Relaxed crystal structures

Sc4SiS8 (F-43m), relaxed in r2SCAN:
{"group": "F-43m", "cell": {"a": 10.375}, "sites": [["Si", "4a", 0, 0, 0], ["Sc", "16e", 0.6152, 0.6152, 0.6152], ["S", "16e", 0.8787, 0.8787, 0.8787], ["S", "16e", 0.3785, 0.3785, 0.3785]]}

LiSc4AlS8 (F-43m), relaxed in r2SCAN:
{"group": "F-43m", "cell": {"a": 10.508}, "sites": [["Al", "4a", 0, 0, 0], ["Li", "4c", 0.25, 0.25, 0.25], ["Sc", "16e", 0.6198, 0.6198, 0.6198], ["S", "16e", 0.8733, 0.8733, 0.8733], ["S", "16e", 0.3814, 0.3814, 0.3814]]}

LiSc4AlSe8 (F-43m), relaxed in r2SCAN:
{"group": "F-43m", "cell": {"a": 11.02}, "sites": [["Al", "4a", 0, 0, 0], ["Li", "4c", 0.25, 0.25, 0.25], ["Sc", "16e", 0.6192, 0.6192, 0.6192], ["Se", "16e", 0.8723, 0.8723, 0.8723], ["Se", "16e", 0.3804, 0.3804, 0.3804]]}

YScSe3 (Pnma), relaxed in r2SCAN:
{"group": "Pnma", "cell": {"a": 7.321, "b": 9.976, "c": 6.657}, "sites": [["Y", "4c", 0.1067, 0.25, 0.956], ["Sc", "4b", 0, 0, 0.5], ["Se", "4c", 0.4547, 0.25, 0.1471], ["Se", "8d", 0.3178, 0.0713, 0.6728]]}

ZnSc2S4 (Pnma), relaxed in r2SCAN:
{"group": "Pnma", "cell": {"a": 12.807, "b": 7.414, "c": 6.103}, "sites": [["Sc", "4a", 0, 0, 0], ["Sc", "4c", 0.2618, 0.25, 0.0034], ["Zn", "4c", 0.0908, 0.25, 0.4133], ["S", "4c", 0.0895, 0.25, 0.7842], ["S", "4c", 0.4244, 0.25, 0.2501], ["S", "8d", 0.1685, 0.0034, 0.2392]]}

ZnSc2S4 (Imma), relaxed in r2SCAN:
{"group": "Imma", "cell": {"a": 7.393, "b": 14.901, "c": 10.518}, "sites": [["Sc", "4a", 0, 0, 0], ["Sc", "4e", 0, 0.25, 0.9771], ["Sc", "8g", 0.25, 0.1228, 0.25], ["Zn", "8h", 0, 0.1252, 0.6238], ["S", "4e", 0, 0.25, 0.2394], ["S", "4e", 0, 0.25, 0.7467], ["S", "8h", 0, 0.0063, 0.2466], ["S", "16j", 0.2402, 0.1243, 0.0067]]}
